Relaxed crystal structures

SbAs7Te8Se4 (R3m), no spin, relaxed in HSE06+D3:
{"group": "R3m", "cell": {"a": 7.842, "c": 28.368}, "sites": [["Sb", "3a", 0, 0, 0.3893], ["As", "9b", 0.5012, 0.4988, 0.392], ["As", "3a", 0, 0, 0.6077], ["As", "9b", 0.4989, 0.5011, 0.6083], ["Te", "3a", 0, 0, 0.2204], ["Te", "9b", 0.501, 0.499, 0.2184], ["Te", "3a", 0, 0, 0.7808], ["Te", "9b", 0.4939, 0.5061, 0.7833], ["Se", "3a", 0, 0, 0.0005], ["Se", "9b", 0.5054, 0.4946, -0.0017]]}
